Relaxed point defects in ReTe2 (P-1)

Each is one defect in a periodic cell, named by the atoms that it adds and removes. Nearby atoms may have rearranged, and its site needn't be the most stable one. Unless it was free, the lattice is the bulk crystal's, which may come from another functional.

One interstitial Mo atom (MoRe16Te32, charge +4), relaxed in r2SCAN+rVV10:
49
Lattice="1.7903 -7.8816 -7.273 -8.8251 -1.6169 -7.0138 8.7446 4.6643 -7.0186" pbc="T T T"
Te 0.879 -5.879 -16.386
Te -2.663 -5.665 -16.077
Te 0.736 0.554 -15.942
Te 6.167 -2.82 -15.701
Te -0.826 -2.887 -15.633
Te 2.542 -2.622 -15.506
Re -5.964 -7.651 -14.284
Re -2.972 -7.53 -14.327
Re 2.376 -5.175 -14.322
Re -0.605 -5.437 -14.198
Re 2.821 1.006 -14.202
Re -2.418 -1.379 -14.12
Re 4.596 -1.342 -14.146
Re 0.578 -1.228 -14.08
Te -2.584 -3.922 -12.963
Te 4.443 -3.91 -12.968
Te 7.799 -3.674 -12.811
Te 0.833 2.396 -12.85
Te 0.829 -3.674 -12.747
Te -4.449 -6.857 -12.251
Te 2.641 -0.825 -12.35
Te -0.986 -0.538 -12.058
Te 6.067 -0.511 -12.103
Te -0.863 -6.214 -11.441
Te 2.713 -4.368 -9.325
Te -4.354 -4.361 -9.187
Te 6.179 1.898 -9.153
Te -0.953 -3.979 -8.933
Te 2.538 2.193 -8.879
Te 1.065 -1.214 -8.734
Te -6.192 -1.254 -8.614
Te 0.766 -7.278 -8.513
Te -2.762 -1.048 -8.519
Te 4.35 -1.014 -8.41
Re 1.164 -3.66 -7.298
Re 4.184 -3.548 -7.262
Re -0.576 0.209 -7.211
Re -1.154 -5.85 -7.128
Re -2.918 -3.474 -7.131
Re 4.606 2.591 -7.139
Re 7.608 2.738 -7.094
Re 2.393 0.376 -7.037
Mo -2.634 -0.248 -5.866
Te -0.775 -2.28 -5.779
Te 2.603 -2.092 -5.682
Te -4.608 -2.107 -5.481
Te 0.946 -5.471 -5.429
Te 4.442 0.786 -5.288
Te 0.749 0.98 -5.047

One interstitial Mo atom (MoRe16Te32, charge +2, atomic moments summing to 1.8 μB), relaxed in r2SCAN+rVV10:
49
Lattice="1.7903 -7.8816 -7.273 -8.8251 -1.6169 -7.0138 8.7446 4.6643 -7.0186" pbc="T T T"
Te 0.897 -5.961 -16.288
Te -2.694 -5.652 -15.993
Te 6.198 -2.786 -15.817
Te -0.859 -2.846 -15.736
Te 2.508 -2.611 -15.56
Re -0.623 -5.253 -14.253
Re 2.353 -5.104 -14.251
Re 4.593 -1.338 -14.259
Re 2.837 1.052 -14.307
Re -5.902 -7.595 -14.242
Re -2.898 -7.476 -14.153
Re -2.417 -1.32 -14.205
Re 0.56 -1.169 -14.204
Te 4.467 -3.832 -12.993
Te -2.571 -3.813 -12.896
Te 7.806 -3.647 -12.834
Te 0.891 2.405 -12.821
Te 0.795 -3.577 -12.721
Te 2.632 -0.77 -12.465
Te -0.822 -7.106 -12.404
Te -4.485 -6.779 -12.159
Te -0.96 -0.462 -12.169
Te 6.03 -0.527 -12.184
Te -4.32 -4.31 -9.281
Te 2.733 -4.28 -9.26
Te 6.094 1.97 -9.285
Te -7.986 -3.979 -9.034
Te -0.919 -3.996 -8.994
Te 2.483 2.228 -8.845
Te 0.956 -1.158 -8.609
Te -6.068 -1.132 -8.566
Te 0.841 -7.199 -8.515
Te 4.295 -0.975 -8.45
Te -2.743 -0.948 -8.365
Re -1.143 -5.844 -7.18
Re 1.162 -3.626 -7.246
Re -2.904 -3.493 -7.198
Re 4.17 -3.469 -7.185
Re 4.604 2.652 -7.192
Re 7.602 2.809 -7.182
Re -0.632 0.267 -6.989
Re 2.368 0.423 -6.977
Te -0.823 -2.271 -5.91
Te -4.529 -2.075 -5.601
Te 2.566 -2.021 -5.624
Te 0.939 -5.475 -5.432
Te 4.488 0.848 -5.324
Te 0.876 1.105 -4.886
Mo -0.888 -0.794 -3.575

One interstitial Mo atom (MoRe16Te32), loosely relaxed in r2SCAN+rVV10:
49
Lattice="1.7903 -7.8816 -7.273 -8.8251 -1.6169 -7.0138 8.7446 4.6643 -7.0186" pbc="T T T"
Te 0.881 -5.877 -16.383
Te -2.674 -5.575 -16.126
Te 0.767 0.562 -15.9
Te 6.177 -2.826 -15.714
Te -0.815 -2.862 -15.647
Te 2.529 -2.612 -15.484
Re -3.029 -7.473 -14.478
Re -5.961 -7.656 -14.291
Re 2.363 -5.157 -14.307
Re -0.614 -5.345 -14.237
Re 2.856 0.992 -14.189
Re -2.428 -1.386 -14.107
Re 4.612 -1.363 -14.127
Re 0.572 -1.232 -14.054
Te -2.605 -3.899 -12.927
Te 4.451 -3.92 -12.947
Te 7.809 -3.681 -12.787
Te 0.892 2.391 -12.777
Te 0.793 -3.678 -12.708
Te -4.386 -6.848 -12.314
Te 2.641 -0.827 -12.341
Te 6.1 -0.532 -12.103
Te -0.987 -0.535 -12.042
Te -0.748 -6.349 -11.446
Te 2.689 -4.386 -9.34
Te -4.326 -4.383 -9.17
Te 6.201 1.9 -9.133
Te -0.969 -4.009 -8.934
Te 2.53 2.224 -8.857
Te 1.024 -1.225 -8.714
Te -6.213 -1.275 -8.641
Te 0.792 -7.306 -8.53
Te -2.799 -1.049 -8.548
Te 4.323 -0.979 -8.468
Re 1.156 -3.667 -7.309
Re 4.157 -3.505 -7.304
Re -0.614 0.22 -7.209
Re -1.127 -5.88 -7.124
Re -2.902 -3.49 -7.107
Re 4.615 2.593 -7.129
Re 7.632 2.752 -7.071
Re 2.385 0.375 -7.042
Mo -2.8 -0.215 -5.956
Te -0.775 -2.238 -5.807
Te 2.578 -2.086 -5.683
Te 0.975 -5.451 -5.424
Te -4.504 -2.215 -5.309
Te 4.427 0.763 -5.297
Te 0.706 0.966 -5.063

One interstitial Mo atom (MoRe16Te32, charge -2), relaxed in r2SCAN+rVV10:
49
Lattice="1.7903 -7.8816 -7.273 -8.8251 -1.6169 -7.0138 8.7446 4.6643 -7.0186" pbc="T T T"
Te 1.095 -6.053 -16.379
Te -0.897 -2.368 -16.187
Te -2.741 -5.657 -16.03
Te 6.171 -2.758 -15.724
Te 2.411 -2.631 -15.448
Re -0.645 -5.79 -14.511
Re 0.515 -0.973 -14.4
Re 2.806 1.073 -14.312
Re -5.923 -7.628 -14.183
Re 2.337 -5.138 -14.157
Re 4.531 -1.362 -14.171
Re -2.927 -7.504 -14.105
Re -4.64 -5.111 -14.123
Mo -0.452 -3.605 -13.912
Te 4.448 -3.852 -12.91
Te 0.869 2.393 -12.799
Te -2.728 -3.694 -12.675
Te 7.814 -3.64 -12.739
Te 2.456 -0.805 -12.508
Te -0.816 -7.205 -12.357
Te -0.924 -0.535 -12.239
Te -4.487 -6.816 -12.099
Te 5.921 -0.505 -12.116
Te 1.197 -3.818 -11.947
Te -4.345 -4.377 -9.227
Te 2.786 -4.334 -9.165
Te 6.045 2.078 -9.204
Te -8.013 -3.742 -9.054
Te -0.957 -4.009 -8.918
Te 2.48 2.28 -8.735
Te 0.99 -1.235 -8.601
Te 0.78 -7.145 -8.547
Te -6.086 -1.123 -8.543
Te 4.311 -1.011 -8.446
Te -2.742 -0.99 -8.312
Re 1.142 -3.672 -7.207
Re 6.411 0.322 -7.248
Re 7.567 2.89 -7.176
Re -1.173 -5.837 -7.077
Re -2.937 -3.504 -7.133
Re 4.595 2.678 -7.104
Re -0.568 0.126 -6.968
Re 2.395 0.37 -6.973
Te -0.825 -2.331 -5.765
Te -4.571 -2.085 -5.552
Te 2.534 -2.075 -5.594
Te 0.939 -5.506 -5.377
Te 4.496 0.834 -5.3
Te 0.866 1.001 -4.929

One interstitial Mo atom (MoRe16Te32, charge -1, atomic moments summing to 0.9 μB), relaxed in r2SCAN+rVV10:
49
Lattice="1.7903 -7.8816 -7.273 -8.8251 -1.6169 -7.0138 8.7446 4.6643 -7.0186" pbc="T T T"
Te 1.09 -6.039 -16.374
Te -0.892 -2.367 -16.187
Te -2.747 -5.685 -16.048
Te 6.172 -2.752 -15.729
Te 2.423 -2.631 -15.438
Re -0.658 -5.797 -14.503
Re 0.515 -0.995 -14.375
Re 2.809 1.071 -14.299
Re -5.918 -7.624 -14.194
Re 2.331 -5.135 -14.158
Re 4.536 -1.359 -14.168
Re -2.917 -7.505 -14.108
Re -4.635 -5.113 -14.126
Mo -0.503 -3.613 -13.911
Te 4.45 -3.853 -12.919
Te 0.871 2.404 -12.801
Te -2.76 -3.671 -12.653
Te 7.817 -3.637 -12.748
Te 2.469 -0.795 -12.492
Te -0.807 -7.23 -12.36
Te -0.923 -0.516 -12.222
Te -4.483 -6.825 -12.105
Te 5.931 -0.502 -12.115
Te 1.161 -3.849 -11.956
Te -4.349 -4.376 -9.223
Te 2.787 -4.32 -9.176
Te 6.058 2.084 -9.203
Te -8.002 -3.767 -9.035
Te -0.957 -4.009 -8.922
Te 2.484 2.277 -8.745
Te 0.785 -7.148 -8.551
Te 0.99 -1.233 -8.601
Te -6.082 -1.126 -8.545
Te 4.31 -1.009 -8.443
Te -2.741 -0.996 -8.323
Re 1.149 -3.669 -7.214
Re 6.417 0.329 -7.239
Re 7.577 2.888 -7.17
Re -1.169 -5.836 -7.081
Re -2.934 -3.503 -7.135
Re 4.597 2.68 -7.111
Re -0.579 0.134 -6.969
Re 2.39 0.379 -6.975
Te -0.82 -2.333 -5.773
Te 2.534 -2.069 -5.601
Te -4.563 -2.089 -5.547
Te 0.945 -5.5 -5.383
Te 4.49 0.848 -5.303
Te 0.865 1.001 -4.929

One interstitial Mo atom (MoRe16Te32, charge +1, atomic moments summing to 2.8 μB), loosely relaxed in r2SCAN+rVV10:
49
Lattice="1.7903 -7.8816 -7.273 -8.8251 -1.6169 -7.0138 8.7446 4.6643 -7.0186" pbc="T T T"
Te 0.902 -5.979 -16.299
Te -2.688 -5.646 -16.015
Te 6.185 -2.782 -15.805
Te -0.845 -2.831 -15.739
Te 2.512 -2.602 -15.563
Re -5.897 -7.596 -14.257
Re -0.62 -5.247 -14.283
Re 2.354 -5.094 -14.272
Re 2.838 1.044 -14.285
Re -2.901 -7.469 -14.173
Re -2.416 -1.33 -14.185
Re 4.59 -1.341 -14.231
Re 0.558 -1.178 -14.173
Te 4.469 -3.849 -12.997
Te -2.573 -3.822 -12.894
Te 7.82 -3.656 -12.848
Te 0.889 2.407 -12.834
Te 0.785 -3.594 -12.718
Te -0.854 -7.04 -12.372
Te 2.626 -0.778 -12.441
Te -4.48 -6.766 -12.18
Te 6.033 -0.52 -12.168
Te -0.965 -0.443 -12.158
Te -4.328 -4.325 -9.261
Te 2.728 -4.284 -9.277
Te 6.121 1.946 -9.283
Te -7.953 -4.05 -9.067
Te -0.929 -3.987 -8.984
Te 2.483 2.233 -8.844
Te -6.07 -1.148 -8.569
Te 0.945 -1.149 -8.595
Te 0.834 -7.2 -8.525
Te 4.293 -0.958 -8.444
Te -2.742 -0.949 -8.352
Re 1.166 -3.628 -7.253
Re -1.149 -5.84 -7.173
Re -2.912 -3.491 -7.185
Re 4.171 -3.466 -7.212
Re 4.613 2.647 -7.199
Re 7.62 2.809 -7.197
Re -0.647 0.266 -6.974
Re 2.36 0.429 -6.97
Te -0.817 -2.271 -5.901
Te -4.527 -2.059 -5.597
Te 2.576 -2.024 -5.638
Te 0.946 -5.481 -5.443
Te 4.49 0.843 -5.326
Te 0.848 1.13 -4.886
Mo -0.885 -0.794 -3.576

One interstitial Mo atom (MoRe16Te32, charge +3, atomic moments summing to 0.7 μB), relaxed in r2SCAN+rVV10:
49
Lattice="1.7903 -7.8816 -7.273 -8.8251 -1.6169 -7.0138 8.7446 4.6643 -7.0186" pbc="T T T"
Te 0.872 -5.868 -16.389
Te -2.678 -5.651 -16.084
Te 0.733 0.562 -15.932
Te -0.834 -2.876 -15.651
Te 6.174 -2.82 -15.706
Te 2.534 -2.625 -15.508
Re -2.989 -7.529 -14.364
Re -5.964 -7.649 -14.277
Re 2.377 -5.175 -14.328
Re -0.616 -5.446 -14.206
Re 2.823 1.003 -14.199
Re -2.423 -1.387 -14.119
Re 4.593 -1.357 -14.146
Re 0.572 -1.232 -14.084
Te 4.443 -3.916 -12.968
Te -2.583 -3.92 -12.949
Te 0.819 -3.689 -12.751
Te 7.796 -3.68 -12.798
Te 0.843 2.389 -12.817
Te 2.635 -0.832 -12.354
Te -4.417 -6.854 -12.26
Te -0.985 -0.542 -12.058
Te 6.06 -0.524 -12.101
Te -0.717 -6.234 -11.37
Te 2.697 -4.368 -9.318
Te -4.361 -4.376 -9.193
Te 6.181 1.896 -9.149
Te -0.961 -3.98 -8.921
Te 2.542 2.203 -8.889
Te 1.06 -1.222 -8.733
Te -6.216 -1.257 -8.626
Te 0.77 -7.285 -8.505
Te -2.774 -1.043 -8.524
Te 4.345 -1.013 -8.438
Re 1.155 -3.651 -7.287
Re 4.174 -3.534 -7.265
Re -0.58 0.216 -7.223
Re -1.148 -5.859 -7.118
Re -2.925 -3.505 -7.135
Re 2.402 0.378 -7.051
Re 4.606 2.59 -7.139
Re 7.607 2.74 -7.086
Mo -2.642 -0.16 -5.861
Te -0.809 -2.265 -5.78
Te 2.593 -2.078 -5.675
Te -4.564 -2.106 -5.493
Te 0.953 -5.465 -5.418
Te 4.436 0.779 -5.291
Te 0.751 0.962 -5.061

One interstitial Mo atom (MoRe16Te32, charge +2), loosely relaxed in HSE06:
49
Lattice="1.7903 -7.8816 -7.273 -8.8251 -1.6169 -7.0138 8.7446 4.6643 -7.0186" pbc="T T T"
Te 0.907 -5.961 -16.195
Te -2.674 -5.657 -15.95
Te 6.18 -2.791 -15.794
Te -0.844 -2.867 -15.704
Te 2.518 -2.631 -15.526
Re -5.902 -7.607 -14.273
Re 2.83 1.05 -14.331
Re -0.631 -5.249 -14.203
Re 2.355 -5.104 -14.187
Re 4.591 -1.341 -14.246
Re 0.569 -1.164 -14.238
Re -2.899 -7.473 -14.138
Te 4.495 -3.838 -13.011
Te -2.588 -3.796 -12.921
Te 7.824 -3.641 -12.902
Te 0.883 2.405 -12.882
Te 0.785 -3.546 -12.738
Te 2.622 -0.754 -12.509
Te -0.833 -7.116 -12.405
Te -4.517 -6.762 -12.204
Te 6.032 -0.523 -12.211
Te -0.954 -0.443 -12.237
Te 2.742 -4.29 -9.251
Te 6.118 1.981 -9.269
Te -4.304 -4.332 -9.249
Te -7.997 -3.956 -9.033
Te -0.932 -3.973 -8.957
Te 2.461 2.218 -8.772
Te 0.82 -7.194 -8.579
Te -6.052 -1.128 -8.555
Te 0.948 -1.156 -8.527
Te 4.274 -0.955 -8.422
Te -2.729 -0.944 -8.287
Re 1.17 -3.635 -7.251
Re -1.151 -5.843 -7.2
Re -2.907 -3.486 -7.182
Re 4.172 -3.467 -7.21
Re 6.413 0.294 -7.217
Re 4.613 2.646 -7.205
Re 7.609 2.82 -7.228
Re -0.631 0.259 -6.927
Re 2.366 0.421 -6.927
Te -0.808 -2.313 -5.871
Te 2.581 -2.037 -5.654
Te -4.549 -2.078 -5.629
Te 0.944 -5.503 -5.493
Te 4.521 0.844 -5.359
Te 0.836 1.059 -4.87
Mo -0.893 -0.738 -3.678

One interstitial Mo atom (MoRe16Te32, charge +1, atomic moments summing to 0.9 μB), relaxed in HSE06:
49
Lattice="1.7903 -7.8816 -7.273 -8.8251 -1.6169 -7.0138 8.7446 4.6643 -7.0186" pbc="T T T"
Te 0.872 -5.892 -16.337
Te -2.681 -5.642 -16.031
Te 0.733 0.577 -15.908
Te 6.187 -2.824 -15.697
Te -0.819 -2.893 -15.616
Te 2.527 -2.614 -15.486
Re -3.015 -7.534 -14.375
Re -5.966 -7.666 -14.276
Re 2.367 -5.154 -14.315
Re -0.618 -5.37 -14.196
Re 2.824 0.99 -14.214
Re -2.421 -1.399 -14.123
Re 4.603 -1.367 -14.147
Re 0.576 -1.225 -14.092
Te 4.459 -3.914 -12.995
Te -2.6 -3.906 -12.931
Te 0.817 -3.653 -12.751
Te 7.804 -3.676 -12.823
Te 0.858 2.378 -12.819
Te 2.638 -0.83 -12.391
Te -4.419 -6.841 -12.3
Te -0.986 -0.534 -12.101
Te 6.06 -0.509 -12.139
Te -0.667 -6.24 -11.443
Te 2.698 -4.399 -9.287
Te -4.335 -4.384 -9.156
Te 6.19 1.883 -9.125
Te -0.974 -3.998 -8.902
Te 2.53 2.224 -8.841
Te 1.044 -1.235 -8.688
Te -6.215 -1.271 -8.602
Te 0.768 -7.285 -8.518
Te -2.788 -1.032 -8.48
Te 4.334 -1.007 -8.437
Re 1.155 -3.665 -7.297
Re 4.159 -3.528 -7.272
Re -0.588 0.209 -7.199
Re -1.145 -5.866 -7.123
Re -2.921 -3.489 -7.122
Re 2.4 0.378 -7.054
Re 4.618 2.592 -7.142
Re 7.614 2.752 -7.1
Mo -2.676 -0.181 -5.867
Te -0.781 -2.276 -5.802
Te 2.582 -2.071 -5.714
Te 0.962 -5.469 -5.455
Te -4.59 -2.14 -5.482
Te 4.444 0.763 -5.338
Te 0.737 0.975 -5.096

One interstitial Mo atom (MoRe16Te32), loosely relaxed in HSE06:
49
Lattice="1.7903 -7.8816 -7.273 -8.8251 -1.6169 -7.0138 8.7446 4.6643 -7.0186" pbc="T T T"
Te 0.884 -5.881 -16.34
Te -2.674 -5.579 -16.08
Te 0.757 0.573 -15.873
Te 6.182 -2.825 -15.696
Te -0.809 -2.877 -15.606
Te 2.526 -2.61 -15.458
Re -3.027 -7.478 -14.463
Re -5.961 -7.66 -14.299
Re 2.369 -5.152 -14.301
Re -0.609 -5.342 -14.216
Re 2.846 0.978 -14.184
Re -2.429 -1.388 -14.11
Re 4.614 -1.368 -14.128
Re 0.574 -1.227 -14.058
Te 4.456 -3.911 -12.967
Te -2.605 -3.904 -12.95
Te 7.809 -3.67 -12.814
Te 0.893 2.394 -12.806
Te 0.798 -3.67 -12.729
Te 2.648 -0.839 -12.366
Te -4.394 -6.84 -12.348
Te -0.994 -0.524 -12.08
Te 6.096 -0.52 -12.136
Te -0.744 -6.351 -11.473
Te 2.684 -4.386 -9.31
Te -4.322 -4.388 -9.134
Te 6.197 1.902 -9.103
Te -0.973 -4.016 -8.918
Te 2.53 2.24 -8.833
Te 1.027 -1.236 -8.684
Te -6.2 -1.288 -8.6
Te 0.786 -7.297 -8.524
Te -2.804 -1.049 -8.521
Te 4.323 -0.979 -8.446
Re 1.152 -3.671 -7.305
Re 4.151 -3.503 -7.306
Re -0.613 0.209 -7.207
Re -1.127 -5.879 -7.131
Re -2.899 -3.483 -7.108
Re 2.388 0.384 -7.057
Re 4.615 2.602 -7.124
Re 7.63 2.764 -7.079
Mo -2.801 -0.232 -5.948
Te -0.764 -2.247 -5.836
Te 2.573 -2.071 -5.724
Te 0.98 -5.463 -5.46
Te -4.513 -2.221 -5.34
Te 4.43 0.762 -5.331
Te 0.7 0.963 -5.097

One interstitial Mo atom (MoRe16Te32, charge -1, atomic moments summing to 0.9 μB), relaxed in HSE06:
49
Lattice="1.7903 -7.8816 -7.273 -8.8251 -1.6169 -7.0138 8.7446 4.6643 -7.0186" pbc="T T T"
Te 1.112 -6.064 -16.328
Te -0.878 -2.336 -16.168
Te -2.764 -5.701 -16.012
Te 6.17 -2.757 -15.697
Te 2.419 -2.633 -15.401
Re -0.657 -5.796 -14.505
Re 0.514 -0.985 -14.369
Re 2.813 1.072 -14.301
Re -5.924 -7.627 -14.193
Re 2.346 -5.137 -14.154
Re 4.536 -1.363 -14.158
Re -2.919 -7.504 -14.101
Re -4.649 -5.105 -14.135
Mo -0.495 -3.63 -13.929
Te 4.457 -3.857 -12.942
Te 7.813 -3.625 -12.788
Te 0.87 2.402 -12.83
Te -2.767 -3.662 -12.703
Te 2.469 -0.795 -12.52
Te -0.795 -7.247 -12.398
Te -0.933 -0.496 -12.254
Te -4.498 -6.807 -12.138
Te 5.935 -0.491 -12.138
Te 1.169 -3.864 -11.973
Te -4.338 -4.389 -9.19
Te 2.781 -4.333 -9.156
Te 6.067 2.08 -9.178
Te -8.008 -3.76 -9.005
Te -0.959 -4.006 -8.893
Te 2.485 2.281 -8.716
Te 0.991 -1.243 -8.566
Te 0.778 -7.141 -8.528
Te -6.085 -1.125 -8.512
Te 4.305 -1.007 -8.422
Te -2.747 -0.991 -8.282
Re 1.15 -3.674 -7.214
Re 6.417 0.332 -7.24
Re 7.575 2.893 -7.175
Re -1.174 -5.831 -7.083
Re -2.933 -3.5 -7.134
Re 4.599 2.678 -7.113
Re -0.577 0.125 -6.961
Re 2.395 0.379 -6.977
Te -0.812 -2.343 -5.797
Te -4.564 -2.087 -5.574
Te 2.528 -2.062 -5.631
Te 0.94 -5.499 -5.411
Te 4.493 0.843 -5.338
Te 0.866 1.006 -4.954

One interstitial Mo atom (MoRe16Te32, charge -2), relaxed in HSE06:
49
Lattice="1.7903 -7.8816 -7.273 -8.8251 -1.6169 -7.0138 8.7446 4.6643 -7.0186" pbc="T T T"
Te 1.12 -6.08 -16.328
Te -0.893 -2.334 -16.172
Te -2.753 -5.676 -15.997
Te 6.168 -2.764 -15.69
Te 2.404 -2.637 -15.418
Re -0.643 -5.788 -14.509
Re 0.511 -0.958 -14.399
Re 2.809 1.077 -14.318
Re -5.928 -7.629 -14.181
Re 4.527 -1.369 -14.163
Re -2.929 -7.506 -14.1
Re -4.647 -5.103 -14.131
Re 2.351 -5.142 -14.149
Mo -0.431 -3.618 -13.936
Te 4.451 -3.858 -12.932
Te 7.812 -3.629 -12.778
Te 0.868 2.391 -12.831
Te -2.722 -3.686 -12.722
Te 2.45 -0.804 -12.54
Te -0.807 -7.225 -12.391
Te -0.935 -0.515 -12.272
Te -4.498 -6.8 -12.133
Te 5.919 -0.494 -12.14
Te 1.214 -3.82 -11.962
Te -4.335 -4.392 -9.196
Te 6.054 2.078 -9.179
Te 2.782 -4.341 -9.145
Te -8.017 -3.733 -9.031
Te -0.96 -4.009 -8.888
Te 2.481 2.282 -8.702
Te 0.99 -1.248 -8.563
Te 0.774 -7.137 -8.525
Te -6.091 -1.121 -8.514
Te 4.306 -1.008 -8.421
Te -2.748 -0.987 -8.272
Re 1.144 -3.679 -7.206
Re 6.409 0.33 -7.248
Re 7.565 2.898 -7.182
Re -1.179 -5.833 -7.076
Re -2.937 -3.503 -7.133
Re 4.597 2.676 -7.103
Re -0.569 0.115 -6.956
Re 2.397 0.369 -6.972
Te -0.818 -2.344 -5.789
Te -4.576 -2.086 -5.58
Te 2.531 -2.068 -5.624
Te 0.934 -5.506 -5.402
Te 4.499 0.826 -5.336
Te 0.866 1.004 -4.95

One interstitial Mo atom (MoRe16Te32, charge +4), loosely relaxed in HSE06:
49
Lattice="1.7903 -7.8816 -7.273 -8.8251 -1.6169 -7.0138 8.7446 4.6643 -7.0186" pbc="T T T"
Te 0.882 -5.879 -16.347
Te -2.669 -5.657 -16.029
Te 0.735 0.563 -15.918
Te 6.176 -2.82 -15.687
Te -0.819 -2.9 -15.595
Te 2.54 -2.623 -15.478
Re -5.962 -7.656 -14.288
Re -2.969 -7.531 -14.315
Re 2.369 -5.171 -14.313
Re -0.606 -5.432 -14.182
Re 4.603 -1.351 -14.151
Re 2.822 0.994 -14.198
Re -2.418 -1.384 -14.123
Re 0.579 -1.227 -14.091
Te -2.582 -3.925 -12.997
Te 4.448 -3.91 -13.001
Te 0.841 2.392 -12.881
Te 0.822 -3.663 -12.773
Te 7.804 -3.667 -12.846
Te 2.646 -0.842 -12.381
Te -4.458 -6.855 -12.281
Te -0.987 -0.536 -12.096
Te 6.065 -0.505 -12.142
Te -0.861 -6.196 -11.468
Te 2.715 -4.369 -9.289
Te -4.346 -4.369 -9.154
Te 6.185 1.894 -9.123
Te -0.958 -3.985 -8.915
Te 2.533 2.211 -8.845
Te 1.065 -1.222 -8.694
Te -6.182 -1.262 -8.573
Te 0.767 -7.28 -8.495
Te -2.77 -1.044 -8.487
Te 4.342 -1.013 -8.376
Re 1.16 -3.663 -7.293
Re 4.177 -3.547 -7.256
Re -0.59 0.204 -7.204
Re -1.152 -5.852 -7.14
Re -2.915 -3.466 -7.132
Re 4.613 2.598 -7.138
Re 7.614 2.743 -7.1
Re 2.39 0.388 -7.041
Mo -2.634 -0.256 -5.855
Te -0.771 -2.283 -5.81
Te 2.595 -2.076 -5.72
Te 0.949 -5.481 -5.464
Te -4.614 -2.108 -5.516
Te 4.448 0.786 -5.323
Te 0.733 0.978 -5.077

One interstitial Mo atom (MoRe16Te32, charge +3, atomic moments summing to 0.7 μB), loosely relaxed in HSE06:
49
Lattice="1.7903 -7.8816 -7.273 -8.8251 -1.6169 -7.0138 8.7446 4.6643 -7.0186" pbc="T T T"
Te 0.871 -5.863 -16.349
Te -2.677 -5.645 -16.039
Te 0.735 0.569 -15.909
Te 6.182 -2.821 -15.687
Te -0.825 -2.89 -15.614
Te 2.535 -2.624 -15.485
Re -2.985 -7.529 -14.352
Re -5.963 -7.656 -14.281
Re 2.371 -5.168 -14.321
Re -0.616 -5.44 -14.184
Re 2.821 0.993 -14.19
Re -2.417 -1.394 -14.123
Re 4.597 -1.362 -14.15
Re 0.577 -1.231 -14.096
Te -2.584 -3.924 -12.981
Te 4.452 -3.917 -13.002
Te 0.813 -3.676 -12.776
Te 7.803 -3.675 -12.834
Te 0.847 2.387 -12.847
Te 2.638 -0.846 -12.382
Te -4.428 -6.847 -12.294
Te -0.982 -0.542 -12.098
Te 6.054 -0.511 -12.137
Te -0.729 -6.222 -11.389
Te 2.698 -4.376 -9.284
Te -4.36 -4.379 -9.157
Te 6.192 1.886 -9.122
Te -0.966 -3.988 -8.901
Te 2.537 2.221 -8.852
Te 1.057 -1.232 -8.692
Te -6.203 -1.268 -8.581
Te 0.767 -7.28 -8.489
Te -2.781 -1.042 -8.495
Te 4.337 -1.009 -8.403
Re 1.153 -3.661 -7.283
Re 4.169 -3.534 -7.265
Re -0.592 0.215 -7.218
Re -1.149 -5.859 -7.125
Re -2.925 -3.495 -7.138
Re 2.396 0.388 -7.054
Re 4.616 2.591 -7.141
Re 7.616 2.744 -7.095
Mo -2.641 -0.164 -5.852
Te -0.803 -2.267 -5.816
Te 2.587 -2.066 -5.716
Te 0.957 -5.479 -5.452
Te -4.573 -2.106 -5.525
Te 4.445 0.772 -5.331
Te 0.733 0.968 -5.094
